Relaxed structures from a DFT study of interstitial He at the coherent twin boundary on (111) in GaAs (F-43m); a rotation twin

They can include metastable forms, forms that only their symmetry keeps from distorting, and reference structures, such as a clean host or a free molecule. Many lattices were held, and may come from another functional. Learned potentials proposed many of the starting structures, and made any amorphous part.

A periodic cell with the fault and a point defect at one site (120 As, 120 Ga and 1 He atoms), relaxed in r2SCAN:
241
Lattice="12.0318 -6.9465 0 0 13.8931 0 0 0 32.7749" pbc="T T T"
As 10.026 -3.476 2.441
As 4.008 -0.002 2.441
As 8.02 -0.002 2.44
As 12.03 -0.007 2.437
As 2.004 3.47 2.441
As 6.019 3.474 2.437
As 10.026 3.473 2.441
As 4.009 6.945 2.439
As 8.021 6.944 2.441
As 12.03 6.944 2.446
As 2.003 10.419 2.441
As 6.01 10.42 2.437
Ga 4.014 2.316 3.249
Ga -0.001 9.255 3.249
Ga 8.015 9.263 3.249
Ga 6.015 -1.158 3.258
Ga 10.024 -1.161 3.258
Ga -0.001 2.314 3.265
Ga 8.022 2.313 3.258
Ga 2.005 5.786 3.258
Ga 6.015 5.789 3.257
Ga 10.025 5.787 3.266
Ga 4.008 9.26 3.258
Ga 2.004 12.734 3.265
As 7.997 -4.618 5.701
As 12.03 -4.633 5.719
As 2.003 -1.157 5.719
As 6.012 -1.154 5.712
As 10.023 -1.162 5.712
As 4.031 2.328 5.701
As 8.024 2.316 5.713
As 12.03 2.29 5.701
As 2.005 5.784 5.712
As 6.016 5.792 5.712
As 10.025 5.789 5.72
As 4.005 9.262 5.712
Ga 9.989 -5.767 6.529
Ga 4.008 -2.315 6.535
Ga 8.015 -2.309 6.538
Ga 12.03 -2.318 6.535
Ga 2.04 1.179 6.528
Ga 6.023 1.159 6.538
Ga 10.022 1.15 6.538
Ga 4.014 4.637 6.538
Ga 8.021 4.633 6.535
Ga 2.007 8.097 6.538
Ga 6.006 8.106 6.538
Ga -0.001 11.536 6.528
He 0 0.001 7.649
As 9.995 -5.771 9.012
As 4.011 -2.315 9.004
As 8.017 -2.312 9.007
As 2.035 1.175 9.011
As 6.02 1.161 9.007
As 10.026 1.153 9.007
As 0 4.632 9.004
As 4.014 4.634 9.006
As 8.019 4.632 9.004
As 2.006 8.1 9.007
As 6.01 8.107 9.007
As -0.001 11.543 9.011
Ga 8.003 -4.621 9.839
Ga 2.004 -1.157 9.818
Ga 6.014 -1.154 9.827
Ga 10.025 -1.161 9.827
Ga -0.001 2.315 9.817
Ga 4.027 2.326 9.839
Ga 8.024 2.317 9.827
Ga 2.006 5.786 9.827
Ga 6.017 5.792 9.827
Ga 10.027 5.79 9.818
Ga 0 9.243 9.84
Ga 4.007 9.263 9.827
As 8.017 -4.628 12.289
As 2.006 -1.157 12.274
As 6.017 -1.156 12.281
As 10.028 -1.158 12.281
As 0.001 2.316 12.273
As 4.016 2.319 12.289
As 8.023 2.316 12.281
As 2.007 5.789 12.281
As 6.017 5.79 12.281
As 10.027 5.79 12.274
As 0.001 9.257 12.29
As 4.011 9.263 12.281
Ga 6.013 -3.47 13.103
Ga 10.028 -3.474 13.098
Ga 0.001 0.001 13.09
Ga 4.011 0 13.098
Ga 8.023 0 13.099
Ga 2.005 3.473 13.097
Ga 6.021 3.476 13.103
Ga 10.028 3.475 13.098
Ga 0.001 6.943 13.103
Ga 4.012 6.947 13.099
Ga 8.023 6.946 13.098
Ga 2.007 10.422 13.098
As 0.002 0.001 15.548
As 6.017 -3.472 15.557
As 10.029 -3.473 15.554
As 4.013 0 15.554
As 8.024 0.001 15.555
As 2.008 3.473 15.554
As 6.02 3.475 15.557
As 10.029 3.475 15.554
As 0.003 6.945 15.557
As 4.013 6.947 15.555
As 8.024 6.947 15.554
As 2.007 10.421 15.554
Ga 10.03 -5.789 16.371
Ga 4.012 -2.314 16.374
Ga 8.024 -2.315 16.372
Ga 2.006 1.157 16.371
Ga 6.018 1.158 16.373
Ga 10.03 1.158 16.373
Ga 0.002 4.63 16.374
Ga 4.013 4.631 16.373
Ga 8.024 4.632 16.375
Ga 2.008 8.105 16.373
Ga 6.018 8.105 16.372
Ga 0.002 11.58 16.371
As 10.029 -5.788 18.827
As 4.013 -2.315 18.829
As 8.025 -2.314 18.828
As 2.008 1.158 18.827
As 6.019 1.158 18.829
As 10.029 1.159 18.829
As 0.003 4.631 18.83
As 4.013 4.631 18.829
As 8.025 4.632 18.83
As 2.008 8.105 18.829
As 6.019 8.104 18.828
As 0.003 11.578 18.827
Ga 8.023 -4.63 19.646
Ga 2.007 -1.157 19.646
Ga 6.018 -1.158 19.646
Ga 10.03 -1.157 19.647
Ga 0.003 2.315 19.646
Ga 4.013 2.316 19.646
Ga 8.023 2.316 19.647
Ga 2.007 5.79 19.646
Ga 6.018 5.789 19.646
Ga 10.03 5.79 19.647
Ga 0.003 9.262 19.647
Ga 4.014 9.263 19.646
As 8.024 -4.63 22.1
As 2.007 -1.157 22.101
As 6.018 -1.158 22.101
As 10.029 -1.156 22.101
As 0.002 2.315 22.101
As 4.013 2.317 22.101
As 8.023 2.316 22.101
As 2.007 5.789 22.101
As 6.018 5.789 22.101
As 10.029 5.79 22.101
As 0.002 9.263 22.101
As 4.013 9.263 22.101
Ga 6.018 -3.473 22.927
Ga 10.028 -3.473 22.923
Ga 0.002 0 22.927
Ga 4.012 0 22.923
Ga 8.023 0 22.924
Ga 2.007 3.474 22.924
Ga 6.018 3.473 22.927
Ga 10.028 3.474 22.924
Ga 0.002 6.947 22.927
Ga 4.012 6.947 22.923
Ga 8.023 6.947 22.923
Ga 2.007 10.42 22.924
As 6.019 -3.474 25.395
As 10.029 -3.473 25.392
As 0.002 -0.001 25.395
As 4.013 0 25.393
As 8.023 -0.001 25.394
As 2.007 3.473 25.394
As 6.018 3.472 25.395
As 10.028 3.473 25.393
As 0.002 6.946 25.395
As 4.013 6.946 25.393
As 8.023 6.946 25.393
As 2.007 10.419 25.393
Ga 8.024 -4.632 26.214
Ga 2.008 -1.158 26.214
Ga 6.018 -1.158 26.214
Ga 10.029 -1.158 26.214
Ga 0.002 2.315 26.214
Ga 4.012 2.315 26.214
Ga 8.024 2.315 26.214
Ga 2.008 5.788 26.214
Ga 6.018 5.788 26.214
Ga 10.029 5.789 26.214
Ga 0.002 9.262 26.215
Ga 4.013 9.262 26.214
As 6.018 -1.161 28.668
As 10.029 -1.16 28.668
As 0.002 2.312 28.668
As 4.013 2.313 28.668
As 8.022 2.313 28.668
As 2.007 5.786 28.668
As 6.018 5.785 28.668
As 10.029 5.786 28.668
As 0.002 9.26 28.669
As 4.013 9.259 28.668
As 8.023 9.259 28.668
As 2.006 12.733 28.667
Ga 8.024 -2.318 29.485
Ga 2.008 1.155 29.486
Ga 6.018 1.154 29.486
Ga 10.028 1.156 29.485
Ga 0.002 4.627 29.485
Ga 4.012 4.629 29.485
Ga 8.024 4.629 29.484
Ga 2.008 8.102 29.485
Ga 6.018 8.101 29.485
Ga 10.028 8.102 29.486
Ga 0.002 11.575 29.487
Ga 4.011 11.575 29.484
As 8.021 -2.32 31.941
As 2.005 1.153 31.942
As 6.016 1.154 31.942
As 10.026 1.155 31.941
As 0 4.626 31.94
As 4.011 4.627 31.941
As 8.023 4.628 31.94
As 2.004 8.101 31.941
As 6.016 8.1 31.941
As 10.027 8.1 31.942
As 0 11.576 31.943
As 4.009 11.574 31.939
Ga 10.026 -3.477 32.76
Ga 4.011 -0.004 32.76
Ga 8.021 -0.004 32.759
Ga 2.005 3.469 32.759
Ga 6.018 3.471 32.757
Ga 10.027 3.471 32.76
Ga -0.001 6.941 32.757
Ga 4.01 6.943 32.758
Ga 8.022 6.943 32.76
Ga 2.005 10.417 32.76
Ga 6.014 10.417 32.757
Ga 0 13.891 32.765

A periodic cell with the fault and a point defect at one site (120 As, 120 Ga and 1 He atoms), relaxed in r2SCAN:
241
Lattice="12.0318 -6.9465 0 0 13.8931 0 0 0 32.7749" pbc="T T T"
As 6.018 -3.473 2.437
As 10.029 -3.473 2.44
As 0.003 0 2.441
As 4.013 0 2.44
As 8.023 0 2.438
As 2.008 3.473 2.442
As 6.018 3.473 2.44
As 10.029 3.473 2.437
As 0.003 6.946 2.441
As 4.013 6.946 2.44
As 8.024 6.947 2.438
As 2.007 10.418 2.438
Ga 8.023 -4.63 3.255
Ga 2.008 -1.159 3.256
Ga 6.019 -1.159 3.255
Ga 10.028 -1.157 3.256
Ga 0.003 2.315 3.26
Ga 4.014 2.315 3.26
Ga 8.024 2.316 3.255
Ga 2.009 5.789 3.26
Ga 6.02 5.789 3.256
Ga 10.029 5.788 3.255
Ga 0.002 9.262 3.255
Ga 4.014 9.262 3.256
As 8.022 -4.63 5.708
As 2.008 -1.16 5.709
As 6.019 -1.16 5.708
As 10.027 -1.156 5.709
As 0.003 2.317 5.714
As 4.013 2.316 5.714
As 8.026 2.317 5.708
As 2.007 5.789 5.714
As 6.02 5.79 5.709
As 10.029 5.786 5.709
As 0.001 9.264 5.708
As 4.015 9.264 5.709
Ga 10.026 -5.79 6.526
Ga 4.014 -2.315 6.535
Ga 8.025 -2.315 6.535
Ga 12.03 -2.312 6.537
Ga 2.008 1.153 6.536
Ga 6.022 1.156 6.526
Ga 10.029 1.159 6.535
Ga 4.017 4.635 6.537
Ga 8.024 4.631 6.535
Ga 2.008 8.109 6.527
Ga 6.019 8.105 6.535
Ga 0.004 11.578 6.535
As 4.012 -2.312 9.004
As 8.022 -2.319 9.004
As 12.026 -2.312 9.001
As 6.042 1.143 8.994
As 2.005 1.151 9
As 10.03 1.157 9.004
As 4.016 4.633 9.001
As 8.018 4.628 9.004
As 12.03 4.634 9.004
As 2.005 8.134 8.995
As 6.012 8.105 9.004
As 10 8.089 8.994
Ga 11.991 -4.654 9.81
Ga 2.005 -1.158 9.824
Ga 6.019 -1.166 9.828
Ga 10.025 -1.158 9.824
Ga 4.049 2.291 9.811
Ga 8.03 2.316 9.828
Ga 12.026 2.323 9.828
Ga 2.005 5.833 9.811
Ga 6.014 5.789 9.824
Ga 10.022 5.78 9.827
Ga 4.014 9.269 9.828
Ga 8.012 9.262 9.828
He 2.005 3.475 10.647
As 12.024 -4.636 12.286
As 2.004 -1.155 12.28
As 6.017 -1.159 12.281
As 10.028 -1.159 12.28
As 4.017 2.311 12.286
As 8.023 2.314 12.281
As 2.004 5.796 12.286
As 6.013 5.787 12.28
As 10.023 5.788 12.281
As -0.001 9.265 12.281
As 4.01 9.264 12.282
As 8.019 9.261 12.282
Ga 6.015 -3.474 13.098
Ga 10.024 -3.476 13.1
Ga 4.012 0 13.1
Ga 8.023 -0.002 13.097
Ga 2.004 3.472 13.146
Ga 6.017 3.47 13.099
Ga 10.026 3.473 13.099
Ga 0 6.949 13.099
Ga 4.008 6.948 13.1
Ga 8.017 6.945 13.098
Ga 12.027 6.946 13.099
Ga 2.004 10.423 13.098
As 6.015 -3.473 15.554
As 10.023 -3.473 15.556
As 4.01 -0.002 15.556
As 8.019 0 15.554
As 12.029 0.002 15.555
As 2.004 3.473 15.587
As 6.017 3.474 15.555
As 10.025 3.473 15.555
As 4.01 6.948 15.556
As 8.021 6.947 15.554
As 12.03 6.944 15.555
As 2.004 10.419 15.555
Ga 10.026 -5.79 16.374
Ga 8.018 -2.315 16.374
Ga 12.023 -2.311 16.38
Ga 2.004 1.149 16.38
Ga 6.014 1.158 16.373
Ga 10.023 1.158 16.374
Ga 4.016 4.634 16.38
Ga 8.02 4.632 16.374
Ga 2.003 8.103 16.373
Ga 6.016 8.105 16.373
Ga -0.001 11.576 16.374
Ga 4.01 11.575 16.374
As 10.025 -5.789 18.83
As 8.02 -2.315 18.83
As 12.029 -2.315 18.834
As 2.004 1.155 18.834
As 6.015 1.157 18.829
As 10.024 1.158 18.83
As 4.012 4.632 18.834
As 8.021 4.631 18.83
As 2.004 8.104 18.829
As 6.016 8.104 18.829
As -0.001 11.576 18.83
As 4.01 11.576 18.83
Ga 8.02 -4.631 19.647
Ga 12.03 -4.632 19.648
Ga 6.015 -1.159 19.648
Ga 10.023 -1.157 19.65
Ga 4.01 2.315 19.648
Ga 8.019 2.316 19.647
Ga 12.03 2.314 19.648
Ga 2.004 5.789 19.648
Ga 10.026 5.788 19.648
Ga 4.01 9.261 19.647
Ga 6.017 5.789 19.65
Ga 2.004 12.732 19.65
As 8.021 -4.631 22.102
As 2.005 -1.159 22.104
As 6.016 -1.158 22.102
As 10.026 -1.157 22.103
As 0 2.315 22.102
As 4.011 2.316 22.102
As 8.021 2.316 22.102
As 2.005 5.789 22.102
As 6.017 5.789 22.103
As 10.027 5.789 22.102
As 0 9.261 22.102
As 4.011 9.262 22.102
Ga 6.016 -3.474 22.928
Ga 10.026 -3.474 22.924
Ga 0 -0.001 22.928
Ga 4.011 0 22.925
Ga 8.021 0 22.925
Ga 2.005 3.473 22.924
Ga 6.016 3.473 22.928
Ga 10.026 3.473 22.924
Ga 0 6.946 22.929
Ga 4.01 6.946 22.924
Ga 8.022 6.946 22.925
Ga 2.005 10.419 22.925
As 6.018 -3.473 25.396
As 10.028 -3.473 25.394
As 0.002 0 25.396
As 4.012 0.001 25.394
As 8.023 0.001 25.394
As 2.006 3.473 25.393
As 6.017 3.473 25.396
As 10.029 3.474 25.393
As 0.001 6.947 25.396
As 4.012 6.947 25.394
As 8.023 6.947 25.394
As 2.007 10.42 25.394
Ga 8.023 -4.631 26.215
Ga 2.008 -1.157 26.215
Ga 6.018 -1.157 26.215
Ga 10.028 -1.158 26.214
Ga 0.002 2.316 26.215
Ga 4.012 2.316 26.214
Ga 8.024 2.316 26.215
Ga 2.007 5.789 26.214
Ga 6.017 5.789 26.214
Ga 10.028 5.789 26.215
Ga 0.002 9.263 26.215
Ga 4.012 9.262 26.215
As 8.023 -4.631 28.669
As 2.007 -1.158 28.668
As 6.018 -1.158 28.669
As 10.029 -1.158 28.668
As 0.002 2.315 28.669
As 4.012 2.315 28.668
As 8.023 2.315 28.668
As 2.007 5.788 28.668
As 6.018 5.788 28.668
As 10.029 5.789 28.668
As 0.002 9.261 28.669
As 4.013 9.262 28.669
Ga 10.028 -5.789 29.486
Ga 4.012 -2.315 29.486
Ga 8.024 -2.316 29.486
Ga 2.008 1.158 29.486
Ga 6.018 1.157 29.485
Ga 10.028 1.158 29.486
Ga 0.002 4.63 29.486
Ga 4.012 4.631 29.486
Ga 8.024 4.631 29.485
Ga 2.008 8.104 29.485
Ga 6.018 8.103 29.485
Ga 0.002 11.577 29.486
As 10.029 -5.789 31.942
As 4.013 -2.316 31.941
As 8.024 -2.316 31.941
As 2.008 1.158 31.942
As 6.018 1.158 31.941
As 10.029 1.157 31.941
As 0.003 4.63 31.942
As 4.013 4.63 31.942
As 8.023 4.63 31.941
As 2.008 8.103 31.941
As 6.018 8.103 31.941
As 0.003 11.578 31.941
Ga 6.019 -3.474 32.757
Ga 10.03 -3.474 32.76
Ga 0.003 0 32.76
Ga 4.014 0 32.759
Ga 8.023 0 32.758
Ga 2.008 3.473 32.762
Ga 6.018 3.473 32.76
Ga 10.029 3.473 32.757
Ga 0.003 6.946 32.76
Ga 4.013 6.946 32.76
Ga 8.024 6.946 32.758
Ga 2.008 10.419 32.758

A periodic cell with the fault and a point defect at one site (120 As, 120 Ga and 1 He atoms), relaxed in r2SCAN:
241
Lattice="12.0318 -6.9465 0 0 13.8931 0 0 0 32.7749" pbc="T T T"
As 6.018 -3.472 2.44
As 10.03 -3.472 2.44
As 0.002 0.001 2.44
As 4.014 0.002 2.441
As 8.024 0.002 2.44
As 2.008 3.475 2.441
As 6.019 3.475 2.442
As 10.029 3.474 2.44
As 0.003 6.948 2.441
As 4.014 6.948 2.441
As 8.024 6.948 2.441
As 2.008 10.422 2.44
Ga 8.024 -4.629 3.257
Ga 2.008 -1.156 3.257
Ga 6.02 -1.156 3.257
Ga 10.03 -1.157 3.257
Ga 0.003 2.317 3.257
Ga 4.014 2.317 3.259
Ga 8.025 2.317 3.258
Ga 2.009 5.791 3.259
Ga 6.019 5.791 3.259
Ga 10.029 5.79 3.257
Ga 0.004 9.264 3.257
Ga 4.014 9.264 3.258
As 8.024 -4.629 5.71
As 2.009 -1.156 5.71
As 6.02 -1.156 5.711
As 10.03 -1.157 5.71
As 0.003 2.316 5.711
As 4.015 2.317 5.713
As 8.026 2.317 5.711
As 2.01 5.79 5.713
As 6.019 5.79 5.713
As 10.03 5.79 5.71
As 0.004 9.264 5.71
As 4.014 9.265 5.711
Ga 10.029 -5.788 6.532
Ga 4.014 -2.311 6.533
Ga 8.026 -2.314 6.535
Ga 2.009 1.16 6.534
Ga 6.021 1.159 6.534
Ga 10.032 1.159 6.533
Ga 0.004 4.632 6.534
Ga 4.015 4.633 6.539
Ga 8.026 4.633 6.534
Ga 2.01 8.107 6.534
Ga 6.02 8.106 6.534
Ga 0.005 11.579 6.534
As 4.012 -2.311 9.001
As 8.022 -2.316 9.004
As 2.006 1.157 9.002
As 6.018 1.157 9.002
As 10.032 1.155 9.001
As 0.001 4.63 9.001
As 4.012 4.63 9.007
As 8.023 4.63 9.002
As 2.007 8.105 9.002
As 6.016 8.105 9.002
As 10.023 8.102 9.001
As 0.002 11.577 9.003
Ga 8.02 -4.631 9.824
Ga 12.028 -4.634 9.815
Ga 2.005 -1.157 9.824
Ga 6.018 -1.157 9.824
Ga 10.027 -1.16 9.824
Ga 4.011 2.312 9.825
Ga 8.026 2.312 9.815
Ga 2.004 5.79 9.824
Ga 6.019 5.79 9.824
Ga 10.027 5.786 9.824
Ga 0.002 9.262 9.824
Ga 4.01 9.266 9.815
As 12.007 -4.647 12.268
As 2.005 -1.156 12.279
As 6.018 -1.156 12.279
As 10.028 -1.162 12.278
As 4.011 2.307 12.274
As 8.047 2.3 12.269
As 2 5.791 12.274
As 6.022 5.791 12.273
As 10.025 5.785 12.278
As 0.004 9.262 12.278
As 4.011 9.29 12.269
As 8.018 9.26 12.279
Ga 6.021 -3.467 13.098
Ga 10.018 -3.475 13.099
Ga 4.011 -0.001 13.096
Ga 8.025 -0.009 13.1
Ga 1.967 3.449 13.083
Ga 6.054 3.45 13.081
Ga 10.035 3.473 13.1
Ga -0.001 6.946 13.092
Ga 8.021 6.945 13.096
Ga 12.028 6.937 13.099
Ga 4.011 6.989 13.083
Ga 2.001 10.425 13.1
He 4.011 4.633 13.915
As 6.014 -3.472 15.554
As 10.023 -3.476 15.555
As 4.01 0.002 15.554
As 8.022 -0.002 15.555
As 1.998 3.469 15.56
As 6.022 3.469 15.559
As 10.028 3.471 15.555
As 0.002 6.943 15.55
As 8.017 6.944 15.554
As 12.029 6.944 15.554
As 4.009 6.953 15.56
As 2.004 10.421 15.556
Ga 4.009 -2.313 16.372
Ga 8.019 -2.317 16.373
Ga 12.028 -2.32 16.374
Ga 2 1.156 16.374
Ga 6.018 1.157 16.374
Ga 10.03 1.154 16.371
Ga 4.009 4.63 16.42
Ga 8.021 4.627 16.375
Ga 12.03 4.63 16.374
Ga 2.004 8.106 16.374
Ga 6.012 8.106 16.374
Ga 10.021 8.101 16.371
As 10.025 -5.789 18.828
As 8.019 -2.316 18.83
As 12.028 -2.316 18.83
As 2.003 1.156 18.831
As 6.015 1.156 18.831
As 10.024 1.158 18.828
As 8.021 4.632 18.831
As 12.03 4.631 18.831
As 2.002 8.105 18.831
As 6.015 8.106 18.831
As 4.009 11.577 18.829
As 4.008 4.631 18.861
Ga 8.02 -4.631 19.648
Ga 12.03 -4.632 19.648
Ga 6.014 -1.16 19.649
Ga 10.023 -1.157 19.648
Ga 8.019 2.315 19.648
Ga 12.028 2.315 19.649
Ga 10.026 5.79 19.649
Ga 4.008 9.261 19.648
Ga 2.003 12.734 19.648
Ga 4.009 2.307 19.655
Ga 1.995 5.792 19.655
Ga 6.02 5.792 19.655
As 8.02 -4.63 22.103
As 12.029 -4.632 22.102
As 6.014 -1.159 22.103
As 10.024 -1.157 22.103
As 4.009 2.313 22.108
As 8.019 2.316 22.103
As 12.029 2.315 22.103
As 2.001 5.79 22.107
As 6.016 5.79 22.107
As 10.025 5.79 22.103
As 4.009 9.262 22.103
As 2.003 12.735 22.103
Ga 12.03 -6.947 22.929
Ga 10.024 -3.473 22.925
Ga 4.008 -0.003 22.928
Ga 8.018 0 22.926
Ga 12.028 0.001 22.931
Ga 2.002 3.472 22.926
Ga 6.015 3.473 22.93
Ga 10.024 3.474 22.926
Ga 4.008 6.947 22.926
Ga 8.021 6.948 22.928
Ga 2.003 10.419 22.926
Ga 6.014 10.419 22.929
As 6.015 -3.473 25.397
As 10.025 -3.472 25.395
As -0.001 0.001 25.397
As 4.009 0 25.397
As 8.02 0.001 25.395
As 12.03 0.002 25.398
As 2.004 3.474 25.395
As 6.014 3.474 25.398
As 10.025 3.475 25.396
As 4.009 6.948 25.396
As 8.02 6.948 25.396
As 2.004 10.421 25.395
Ga 8.021 -4.629 26.216
Ga 2.004 -1.157 26.217
Ga 6.016 -1.157 26.217
Ga 10.025 -1.157 26.217
Ga -0.001 2.317 26.216
Ga 4.01 2.316 26.216
Ga 8.02 2.317 26.216
Ga 2.004 5.79 26.216
Ga 6.015 5.791 26.216
Ga 10.026 5.79 26.217
Ga -0.001 9.264 26.217
Ga 4.01 9.263 26.216
As 8.021 -4.629 28.67
As 2.005 -1.156 28.671
As 6.016 -1.157 28.67
As 10.027 -1.156 28.67
As 0 2.316 28.67
As 4.011 2.317 28.67
As 8.021 2.317 28.67
As 2.005 5.79 28.67
As 6.016 5.789 28.67
As 10.027 5.791 28.67
As 0 9.263 28.67
As 4.011 9.264 28.67
Ga 10.027 -5.787 29.487
Ga 4.011 -2.314 29.487
Ga 8.023 -2.314 29.488
Ga 2.007 1.16 29.488
Ga 6.017 1.158 29.487
Ga 10.027 1.159 29.487
Ga 0.001 4.632 29.487
Ga 4.011 4.633 29.487
Ga 8.023 4.633 29.487
Ga 2.007 8.106 29.487
Ga 6.017 8.105 29.487
Ga 0.001 11.578 29.487
As 10.028 -5.788 31.942
As 4.013 -2.314 31.942
As 8.023 -2.314 31.943
As 2.007 1.16 31.943
As 6.018 1.159 31.943
As 10.029 1.159 31.943
As 0.002 4.633 31.943
As 4.013 4.633 31.943
As 8.023 4.632 31.943
As 2.007 8.106 31.943
As 6.017 8.106 31.942
As 0.002 11.579 31.943
Ga 6.018 -3.472 32.76
Ga 10.029 -3.472 32.76
Ga 0.002 0.002 32.76
Ga 4.013 0.002 32.76
Ga 8.024 0.002 32.76
Ga 2.008 3.475 32.761
Ga 6.018 3.475 32.761
Ga 10.029 3.475 32.76
Ga 0.002 6.948 32.761
Ga 4.013 6.948 32.761
Ga 8.023 6.948 32.76
Ga 2.008 10.422 32.76
